Relaxed structures from a DFT study of ZrBr (R-3m)

They can include metastable forms and reference structures, such as a clean host or a free molecule. Learned potentials proposed many of the starting structures, and made any amorphous part.

A crystal (ZrBr), relaxed in rev-vdW-DF2:
{"group": "R-3m", "cell": {"a": 3.509, "c": 28.294}, "sites": [["Br", "6c", 0, 0, 0.3918], ["Zr", "6c", 0, 0, 0.2079]]}

A crystal (ZrBr), relaxed in rev-vdW-DF2:
{"group": "R-3m", "cell": {"a": 3.508, "c": 28.294}, "sites": [["Br", "6c", 0, 0, 0.3918], ["Zr", "6c", 0, 0, 0.2079]]}
